Relaxed surfaces of La2Sn2O7 (Fd-3m)

Miller indices refer to the conventional cell with roughly a = 10.7 Å. A slab's termination, or an adsorbate's site, needn't be the most stable one. Unless it was free, the lattice is the bulk crystal's, which may come from another functional.

A (110) slab (12 La, 42 O and 12 Sn atoms), relaxed in r2SCAN:
66
Lattice="7.5861 0 0 0 10.7283 0 0 0 27.7042" pbc="T T F"
O 0.234 3.846 7.938
O 3.559 3.846 7.938
La 5.69 2.532 8.148
Sn 1.897 2.739 8.369
O 0.391 1.279 8.551
O 3.402 1.279 8.551
O 5.69 0.713 9.861
O 5.69 3.837 9.963
La 3.8 5.382 9.958
La 7.58 5.382 9.958
O 1.897 6.603 10.037
O 5.69 6.899 10.069
Sn 0.08 0.154 10.182
Sn 3.713 0.154 10.182
O 1.897 3.551 10.192
O 1.897 9.99 10.205
O 4.178 9.4 11.492
O 7.201 9.4 11.492
O 0.298 1.434 11.71
O 3.495 1.434 11.71
La 1.897 8.02 11.831
Sn 5.69 7.991 11.848
La 5.69 2.828 12.031
Sn 1.897 2.787 12.055
O 0.318 4.094 12.326
O 3.475 4.094 12.326
O 4.092 6.787 12.304
O 7.287 6.787 12.304
O 5.69 1.354 13.852
O 1.897 1.849 13.852
O 5.69 4.61 13.852
Sn 0.013 5.472 13.852
Sn 3.78 5.472 13.852
O 1.897 6.261 13.852
O 5.69 8.909 13.852
O 1.897 9.385 13.852
La 3.824 10.661 13.852
La 7.555 10.661 13.852
O 0.318 4.094 15.378
O 3.475 4.094 15.378
O 4.092 6.787 15.4
O 7.287 6.787 15.4
Sn 1.897 2.787 15.65
La 5.69 2.828 15.674
La 1.897 8.02 15.873
Sn 5.69 7.991 15.857
O 0.298 1.434 15.995
O 3.495 1.434 15.995
O 4.178 9.4 16.212
O 7.201 9.4 16.212
Sn 0.08 0.154 17.522
Sn 3.713 0.154 17.522
O 1.897 3.551 17.512
O 1.897 9.99 17.499
O 5.69 6.899 17.635
O 5.69 3.837 17.742
La 3.8 5.382 17.746
La 7.58 5.382 17.746
O 1.897 6.603 17.667
O 5.69 0.713 17.844
O 0.391 1.279 19.153
O 3.402 1.279 19.153
Sn 1.897 2.739 19.335
La 5.69 2.532 19.556
O 0.234 3.846 19.766
O 3.559 3.846 19.766
